Relaxed structures: Fm-3m SrF2(111) on P42/mmc PtS(100)

6 cells of SrF2(111) on 4 of PtS(100), with [1-21] along [010]; the film is strained by −0.1% and −1.7% in the plane and +0.9% along its normal. The learned potential PET-MAD placed the film on the substrate, for up to three pairs of terminations. DFT then relaxed up to 6 Å on each side of the interface, with the rest of the substrate held and the rest of the film rigid, and the same atoms of each slab alone.

The interface (72 F, 56 Pt, 56 S and 36 Sr atoms), relaxed in r2SCAN+rVV10:
220
Lattice="6.9529 0 0 0 12.2425 0 0 0 57.6" pbc="T T F"
Pt 3.421 9.178 6.941
Pt 6.897 9.178 6.941
S 3.47 4.583 8.344
S 6.946 4.583 8.344
S 3.47 1.526 8.351
S 6.947 1.526 8.351
Pt 1.732 0.006 8.508
Pt 5.209 0.006 8.508
Pt 1.733 6.104 8.504
Pt 5.209 6.104 8.504
S 3.47 7.591 8.505
S 6.946 7.591 8.505
S 3.471 10.763 8.504
S 6.947 10.763 8.504
Pt 3.473 3.057 10.074
Pt 6.95 3.057 10.074
Pt 0 9.179 10.175
Pt 3.476 9.179 10.175
S 0.001 1.541 11.84
S 3.478 1.541 11.84
S 0.003 4.578 11.838
S 3.479 4.578 11.838
Pt 1.74 0.011 11.872
Pt 5.216 0.011 11.872
Pt 1.74 6.108 11.872
Pt 5.216 6.108 11.872
S 0.001 7.633 11.89
S 3.478 7.633 11.89
S 0.003 10.728 11.888
S 3.479 10.728 11.888
Pt 0 3.061 13.588
Pt 3.476 3.061 13.588
Pt 0 9.182 13.588
Pt 3.476 9.182 13.588
Pt 1.738 0 15.326
Pt 5.215 0 15.326
S 0 1.53 15.326
S 3.476 1.53 15.326
S 0 4.591 15.326
S 3.476 4.591 15.326
Pt 1.738 6.121 15.326
Pt 5.215 6.121 15.326
S 0 7.652 15.326
S 3.476 7.652 15.326
S 0 10.712 15.326
S 3.476 10.712 15.326
Pt 0 3.061 17.064
Pt 3.476 3.061 17.064
Pt 0 9.182 17.064
Pt 3.476 9.182 17.064
Pt 1.738 0 18.803
Pt 5.215 0 18.803
S 0 1.53 18.803
S 3.476 1.53 18.803
S 0 4.591 18.803
S 3.476 4.591 18.803
Pt 1.738 6.121 18.803
Pt 5.215 6.121 18.803
S 0 7.652 18.803
S 3.476 7.652 18.803
S 0 10.712 18.803
S 3.476 10.712 18.803
Pt 0 3.061 20.541
Pt 3.476 3.061 20.541
Pt 0 9.182 20.541
Pt 3.476 9.182 20.541
Pt 1.738 0 22.279
Pt 5.215 0 22.279
S 0 1.53 22.279
S 3.476 1.53 22.279
S 0 4.591 22.279
S 3.476 4.591 22.279
Pt 1.738 6.121 22.279
Pt 5.215 6.121 22.279
S 0 7.652 22.279
S 3.476 7.652 22.279
S 0 10.712 22.279
S 3.476 10.712 22.279
Pt 0 3.061 24.017
Pt 3.476 3.061 24.017
Pt 0 9.182 24.017
Pt 3.476 9.182 24.017
S 0.002 1.503 25.701
S 3.474 1.489 25.696
S 3.479 4.623 25.693
S 6.951 4.631 25.7
Pt 1.737 12.217 25.735
Pt 5.216 12.219 25.745
Pt 1.739 6.149 25.753
Pt 5.215 6.152 25.752
S 0.003 7.686 25.812
S 3.475 7.69 25.814
S 3.477 10.686 25.8
S 6.952 10.682 25.8
Pt 3.469 3.062 27.382
Pt 6.952 3.071 27.392
Pt 0.007 9.189 27.605
Pt 3.47 9.199 27.607
S 3.481 4.661 28.993
Pt 5.194 0.058 29.136
S 3.443 1.549 29.128
S 6.943 1.525 29.054
S 6.911 4.594 29.129
Pt 1.727 6.093 29.141
Pt 5.211 6.128 29.139
Pt 1.729 0.05 29.181
S 3.452 7.656 29.338
S 6.93 10.764 29.296
S 0.011 7.651 29.363
S 3.475 10.747 29.351
Pt 3.066 3.278 30.618
Pt 6.577 2.98 30.672
F 6.213 1.196 31.884
F 5.951 4.371 32.235
F 2.34 6.404 32.349
F 5.794 8.494 32.319
F 2.433 2.313 32.436
F 2.268 10.531 32.395
Sr 4.664 6.492 32.929
Sr 1.156 8.47 32.89
Sr 4.583 10.438 32.896
Sr 1.239 0.315 33.037
Sr 1.245 4.474 33.2
Sr 4.731 2.428 33.285
F 3.68 0.321 33.846
F 6.837 10.702 33.803
F 3.589 4.44 33.946
F 0.003 6.435 33.902
F 3.488 8.478 33.855
F 0.112 2.431 34.046
F 1.153 8.545 35.449
F 1.23 0.331 35.516
F 4.658 6.486 35.513
F 4.637 10.523 35.498
F 1.213 4.463 35.619
F 4.667 2.389 35.667
Sr 3.494 8.511 36.347
Sr 0.015 10.552 36.34
Sr 3.524 0.314 36.4
Sr 3.531 4.467 36.439
Sr 0.021 6.506 36.384
Sr 0.068 2.389 36.458
F 5.841 0.356 37.244
F 2.364 2.396 37.244
F 5.841 4.437 37.244
F 2.364 6.477 37.244
F 5.841 8.517 37.244
F 2.364 10.558 37.244
F 3.506 0.358 38.9
F 0.029 2.398 38.9
F 3.506 4.439 38.9
F 0.029 6.479 38.9
F 3.506 8.52 38.9
F 0.029 10.56 38.9
Sr 5.832 0.357 39.754
Sr 2.356 2.398 39.754
Sr 5.832 4.438 39.754
Sr 2.356 6.479 39.754
Sr 5.832 8.519 39.754
Sr 2.356 10.559 39.754
F 1.205 0.356 40.607
F 4.682 2.396 40.607
F 1.205 4.437 40.607
F 4.682 6.477 40.607
F 1.205 8.517 40.607
F 4.682 10.558 40.607
F 5.823 0.358 42.263
F 2.347 2.398 42.263
F 5.823 4.439 42.263
F 2.347 6.479 42.263
F 5.823 8.52 42.263
F 2.347 10.56 42.263
Sr 1.197 0.357 43.117
Sr 4.674 2.398 43.117
Sr 1.197 4.438 43.117
Sr 4.674 6.479 43.117
Sr 1.197 8.519 43.117
Sr 4.674 10.559 43.117
F 3.523 0.356 43.97
F 0.046 2.396 43.97
F 3.523 4.437 43.97
F 0.046 6.477 43.97
F 3.523 8.517 43.97
F 0.046 10.558 43.97
F 1.188 0.358 45.626
F 4.665 2.398 45.626
F 1.188 4.439 45.626
F 4.665 6.479 45.626
F 1.188 8.52 45.626
F 4.665 10.56 45.626
Sr 3.513 0.358 46.481
Sr 0.036 2.398 46.481
Sr 3.513 4.439 46.481
Sr 0.036 6.479 46.481
Sr 3.513 8.519 46.481
Sr 0.036 10.56 46.481
F 5.839 0.357 47.338
F 2.362 2.397 47.338
F 5.839 4.438 47.338
F 2.362 6.478 47.338
F 5.839 8.518 47.338
F 2.362 10.559 47.338
F 3.504 0.356 48.969
F 0.027 2.397 48.969
F 3.504 4.437 48.969
F 0.027 6.477 48.969
F 3.504 8.518 48.969
F 0.027 10.558 48.969
Sr 5.828 0.355 49.825
Sr 2.351 2.396 49.825
Sr 5.828 4.436 49.825
Sr 2.351 6.476 49.825
Sr 5.828 8.517 49.825
Sr 2.351 10.557 49.825
F 1.197 0.355 50.663
F 4.673 2.396 50.663
F 1.197 4.436 50.663
F 4.673 6.477 50.663
F 1.197 8.517 50.663
F 4.673 10.557 50.663

The strained slab of Fm-3m SrF2(111) alone (72 F and 36 Sr atoms), relaxed in r2SCAN+rVV10:
108
Lattice="6.9529 0 0 0 12.2425 0 0 0 32" pbc="T T F"
F 5.838 0.355 6.771
F 2.359 2.396 6.774
F 5.835 4.436 6.775
F 2.36 6.477 6.772
F 5.837 8.517 6.772
F 2.359 10.557 6.772
Sr 1.203 0.354 7.61
Sr 4.678 2.394 7.613
Sr 1.202 4.434 7.611
Sr 4.679 6.475 7.611
Sr 1.203 8.516 7.611
Sr 4.681 10.556 7.609
F 3.529 0.352 8.467
F 0.051 2.393 8.469
F 3.528 4.433 8.469
F 0.051 6.474 8.469
F 3.529 8.514 8.468
F 0.052 10.554 8.468
F 1.191 0.354 10.098
F 4.667 2.395 10.098
F 1.19 4.434 10.098
F 4.667 6.476 10.098
F 1.191 8.515 10.098
F 4.668 10.556 10.098
Sr 3.515 0.353 10.954
Sr 0.038 2.393 10.955
Sr 3.514 4.434 10.955
Sr 0.038 6.474 10.955
Sr 3.515 8.515 10.955
Sr 0.038 10.555 10.955
F 5.84 0.353 11.809
F 2.364 2.393 11.809
F 5.84 4.434 11.809
F 2.364 6.474 11.809
F 5.84 8.515 11.809
F 2.364 10.555 11.809
F 3.505 0.355 13.466
F 0.029 2.396 13.466
F 3.505 4.436 13.466
F 0.029 6.476 13.466
F 3.505 8.517 13.466
F 0.029 10.557 13.466
Sr 5.832 0.355 14.319
Sr 2.356 2.395 14.319
Sr 5.832 4.435 14.319
Sr 2.356 6.476 14.319
Sr 5.832 8.516 14.319
Sr 2.356 10.557 14.319
F 1.205 0.353 15.172
F 4.681 2.393 15.172
F 1.205 4.434 15.172
F 4.681 6.474 15.172
F 1.205 8.515 15.172
F 4.681 10.555 15.172
F 5.823 0.355 16.829
F 2.346 2.396 16.829
F 5.823 4.436 16.829
F 2.346 6.476 16.829
F 5.823 8.517 16.829
F 2.346 10.557 16.829
Sr 1.197 0.355 17.682
Sr 4.673 2.395 17.682
Sr 1.197 4.435 17.682
Sr 4.673 6.476 17.682
Sr 1.197 8.516 17.682
Sr 4.673 10.557 17.682
F 3.522 0.353 18.535
F 0.046 2.393 18.535
F 3.522 4.434 18.535
F 0.046 6.474 18.535
F 3.522 8.515 18.535
F 0.046 10.555 18.535
F 1.188 0.355 20.192
F 4.664 2.396 20.192
F 1.188 4.436 20.192
F 4.664 6.476 20.192
F 1.188 8.517 20.192
F 4.664 10.557 20.192
Sr 3.512 0.355 21.047
Sr 0.036 2.395 21.047
Sr 3.512 4.436 21.047
Sr 0.036 6.476 21.047
Sr 3.512 8.517 21.047
Sr 0.036 10.557 21.047
F 5.838 0.354 21.903
F 2.362 2.394 21.903
F 5.838 4.435 21.903
F 2.362 6.475 21.903
F 5.838 8.516 21.903
F 2.362 10.556 21.903
F 3.503 0.353 23.534
F 0.027 2.394 23.534
F 3.503 4.434 23.534
F 0.027 6.474 23.534
F 3.503 8.515 23.534
F 0.027 10.555 23.534
Sr 5.827 0.352 24.391
Sr 2.351 2.393 24.391
Sr 5.827 4.433 24.391
Sr 2.351 6.474 24.391
Sr 5.827 8.514 24.391
Sr 2.351 10.555 24.391
F 1.196 0.353 25.229
F 4.673 2.393 25.229
F 1.196 4.433 25.229
F 4.673 6.474 25.229
F 1.196 8.514 25.229
F 4.673 10.555 25.229

The interface (72 F, 56 Pt, 56 S and 36 Sr atoms), relaxed in r2SCAN+rVV10:
220
Lattice="6.9529 0 0 0 12.2425 0 0 0 60.48" pbc="T T F"
S 3.447 1.509 7.696
S 6.924 1.509 7.696
S 3.447 10.701 7.675
S 6.923 10.701 7.675
Pt 1.708 12.226 7.777
Pt 5.184 12.226 7.777
Pt 3.46 2.962 9.414
Pt 6.937 2.962 9.414
Pt 3.459 9.265 9.41
Pt 6.935 9.265 9.41
S 3.469 1.513 11.127
S 6.946 1.513 11.127
S 3.475 4.598 11.082
S 6.952 4.598 11.082
Pt 1.737 6.119 11.124
Pt 5.213 6.119 11.124
S 3.475 7.639 11.087
S 6.951 7.639 11.087
S 3.47 10.718 11.121
S 6.946 10.718 11.121
Pt 1.732 12.237 11.085
Pt 5.208 12.237 11.085
Pt 3.472 3.064 12.831
Pt 6.949 3.064 12.831
Pt 3.473 9.176 12.831
Pt 6.95 9.176 12.831
Pt 1.738 0 14.561
Pt 5.215 0 14.561
S 0 1.53 14.561
S 3.476 1.53 14.561
S 0 4.591 14.561
S 3.476 4.591 14.561
Pt 1.738 6.121 14.561
Pt 5.215 6.121 14.561
S 0 7.652 14.561
S 3.476 7.652 14.561
S 0 10.712 14.561
S 3.476 10.712 14.561
Pt 0 3.061 16.3
Pt 3.476 3.061 16.3
Pt 0 9.182 16.3
Pt 3.476 9.182 16.3
Pt 1.738 0 18.038
Pt 5.215 0 18.038
S 0 1.53 18.038
S 3.476 1.53 18.038
S 0 4.591 18.038
S 3.476 4.591 18.038
Pt 1.738 6.121 18.038
Pt 5.215 6.121 18.038
S 0 7.652 18.038
S 3.476 7.652 18.038
S 0 10.712 18.038
S 3.476 10.712 18.038
Pt 0 3.061 19.776
Pt 3.476 3.061 19.776
Pt 0 9.182 19.776
Pt 3.476 9.182 19.776
Pt 1.738 0 21.514
Pt 5.215 0 21.514
S 0 1.53 21.514
S 3.476 1.53 21.514
S 0 4.591 21.514
S 3.476 4.591 21.514
Pt 1.738 6.121 21.514
Pt 5.215 6.121 21.514
S 0 7.652 21.514
S 3.476 7.652 21.514
S 0 10.712 21.514
S 3.476 10.712 21.514
Pt 0 3.061 23.252
Pt 3.476 3.061 23.252
Pt 0 9.182 23.252
Pt 3.476 9.182 23.252
Pt 1.738 0 24.991
Pt 5.215 0 24.991
S 0 1.53 24.991
S 3.476 1.53 24.991
S 0 4.591 24.991
S 3.476 4.591 24.991
Pt 1.738 6.121 24.991
Pt 5.215 6.121 24.991
S 0 7.652 24.991
S 3.476 7.652 24.991
S 0 10.712 24.991
S 3.476 10.712 24.991
Pt 3.472 3.065 26.735
Pt 6.947 3.065 26.734
Pt 3.474 9.177 26.734
Pt 6.945 9.177 26.734
Pt 5.207 0.002 28.356
S 3.466 1.507 28.442
S 6.948 1.508 28.442
S 3.471 10.733 28.444
S 6.942 10.735 28.442
Pt 1.731 12.24 28.358
S 3.463 4.592 28.476
S 6.943 4.593 28.472
S 3.469 7.649 28.473
S 6.937 7.649 28.473
Pt 1.726 6.123 28.626
Pt 5.204 6.118 28.644
Pt 3.435 3.11 30.132
Pt 6.952 3.111 30.13
Pt 3.466 9.13 30.132
Pt 6.924 9.128 30.13
Pt 1.706 6.118 31.628
Pt 5.183 6.121 31.608
S 3.445 4.594 31.798
S 6.917 4.6 31.792
S 3.443 7.639 31.794
S 6.918 7.646 31.793
F 4.976 1.241 34.294
F 4.981 9.442 34.345
F 1.497 11.45 34.296
F 1.505 3.252 34.381
F 4.984 5.342 34.466
F 1.505 7.363 34.481
Sr 0.341 1.239 35.183
Sr 3.821 3.28 35.174
Sr 0.359 5.308 35.214
Sr 3.832 7.392 35.206
Sr 0.341 9.413 35.178
Sr 3.818 11.456 35.18
F 2.672 1.233 36.036
F 6.144 3.259 36.043
F 2.671 9.44 36.042
F 6.144 11.457 36.036
F 2.676 5.313 36.051
F 6.146 7.385 36.053
F 0.332 1.242 37.667
F 3.805 3.279 37.667
F 0.327 5.321 37.679
F 3.803 7.375 37.678
F 0.329 9.416 37.666
F 3.809 11.453 37.667
Sr 2.654 1.246 38.527
Sr 6.128 3.283 38.528
Sr 2.658 5.325 38.527
Sr 6.133 7.37 38.528
Sr 2.652 9.412 38.528
Sr 6.13 11.448 38.528
F 4.979 1.246 39.375
F 1.502 3.287 39.375
F 4.979 5.327 39.375
F 1.502 7.367 39.375
F 4.979 9.408 39.375
F 1.502 11.448 39.375
F 2.644 1.248 41.032
F 6.12 3.289 41.032
F 2.644 5.329 41.032
F 6.12 7.37 41.032
F 2.644 9.41 41.032
F 6.12 11.45 41.032
Sr 4.971 1.248 41.885
Sr 1.494 3.288 41.885
Sr 4.971 5.329 41.885
Sr 1.494 7.369 41.885
Sr 4.971 9.409 41.885
Sr 1.494 11.45 41.885
F 0.344 1.246 42.738
F 3.82 3.287 42.738
F 0.344 5.327 42.738
F 3.82 7.367 42.738
F 0.344 9.408 42.738
F 3.82 11.448 42.738
F 4.962 1.248 44.394
F 1.485 3.289 44.394
F 4.962 5.329 44.394
F 1.485 7.37 44.394
F 4.962 9.41 44.394
F 1.485 11.45 44.394
Sr 0.335 1.248 45.248
Sr 3.812 3.288 45.248
Sr 0.335 5.329 45.248
Sr 3.812 7.369 45.248
Sr 0.335 9.409 45.248
Sr 3.812 11.45 45.248
F 2.661 1.246 46.101
F 6.138 3.287 46.101
F 2.661 5.327 46.101
F 6.138 7.367 46.101
F 2.661 9.408 46.101
F 6.138 11.448 46.101
F 0.326 1.248 47.757
F 3.803 3.289 47.757
F 0.326 5.329 47.757
F 3.803 7.37 47.757
F 0.326 9.41 47.757
F 3.803 11.45 47.757
Sr 2.651 1.248 48.612
Sr 6.127 3.289 48.612
Sr 2.651 5.329 48.612
Sr 6.127 7.37 48.612
Sr 2.651 9.41 48.612
Sr 6.127 11.45 48.612
F 4.977 1.247 49.469
F 1.5 3.288 49.469
F 4.977 5.328 49.469
F 1.5 7.368 49.469
F 4.977 9.409 49.469
F 1.5 11.449 49.469
F 2.642 1.246 51.1
F 6.119 3.287 51.1
F 2.642 5.327 51.1
F 6.119 7.368 51.1
F 2.642 9.408 51.1
F 6.119 11.449 51.1
Sr 4.966 1.246 51.957
Sr 1.489 3.286 51.957
Sr 4.966 5.327 51.957
Sr 1.489 7.367 51.957
Sr 4.966 9.407 51.957
Sr 1.489 11.448 51.957
F 0.335 1.246 52.795
F 3.811 3.286 52.795
F 0.335 5.327 52.795
F 3.811 7.367 52.795
F 0.335 9.408 52.795
F 3.811 11.448 52.795
